Relaxed point defects in TiVC (I-42d)

Each is one defect in a periodic cell, named by the atoms that it adds and removes. Nearby atoms may have rearranged, and its site needn't be the most stable one. Unless it was free, the lattice is the bulk crystal's, which may come from another functional.

One interstitial Be atom (BeC24Ti24V24), relaxed in r2SCAN with the lattice free:
73
Lattice="6.8281 -6.8414 -0.001 6.9993 7.0125 -0.0007 3.4982 3.5062 9.0641" pbc="T T T"
Ti 6.611 -1.718 0.744
C 8.706 -1.605 0.737
V 10.723 -1.538 0.738
V 3.13 1.7 0.725
C 5.146 1.752 0.737
Ti 7.239 1.874 0.744
C 8.801 5.294 0.744
Ti 7.163 -5.049 0.751
V 3.822 -1.61 0.758
V 10.032 1.758 0.767
C 12.055 1.854 0.759
Ti 6.693 5.204 0.758
Ti 8.711 -3.038 2.236
C 1.794 1.723 2.25
Ti 5.12 3.19 2.225
V 8.776 6.702 2.212
C 5.184 -1.605 2.268
C 12.061 -1.562 2.259
V 8.568 -0.263 2.265
V 5.263 0.416 2.266
V 12.166 0.476 2.278
C 8.662 1.761 2.267
Ti 12.076 3.304 2.255
Ti 8.77 3.87 2.273
Be 7.138 6.88 3.71
V 6.516 -1.751 3.78
C 8.533 -1.629 3.775
Ti 10.624 -1.553 3.766
Ti 3.218 1.718 3.767
C 5.307 1.786 3.774
Ti 10.121 1.783 3.765
V 7.325 1.906 3.778
C 12.24 1.889 3.776
V 14.304 2.162 3.784
V 6.51 4.905 3.796
C 8.556 5.368 3.771
Ti 10.714 5.382 3.765
V 8.744 -2.958 5.304
Ti 8.583 -0.181 5.277
Ti 5.251 0.334 5.276
Ti 12.166 0.408 5.269
C 8.687 1.922 5.28
C 15.627 2.049 5.292
V 5.087 3.11 5.312
V 12.048 3.221 5.285
V 8.799 3.946 5.268
C 5.216 5.125 5.295
C 12.157 5.244 5.28
Ti 8.769 6.769 5.332
C 8.709 -1.603 6.809
V 10.724 -1.527 6.809
C 5.141 1.751 6.809
V 10.032 1.764 6.793
Ti 7.236 1.876 6.78
C 12.058 1.862 6.785
Ti 14.162 1.982 6.781
Ti 6.692 5.183 6.776
C 8.795 5.286 6.795
Ti 13.612 5.292 6.781
V 10.82 5.389 6.801
V 10.127 8.706 6.82
C 12.097 -1.505 8.296
V 8.562 -0.276 8.324
V 12.2 0.522 8.298
C 8.664 1.742 8.301
Ti 5.178 3.225 8.294
Ti 12.091 3.317 8.285
Ti 8.762 3.842 8.287
Ti 15.675 3.942 8.301
C 12.192 5.417 8.308
V 8.654 6.646 8.304
V 12.29 7.436 8.319
C 8.752 8.673 8.31
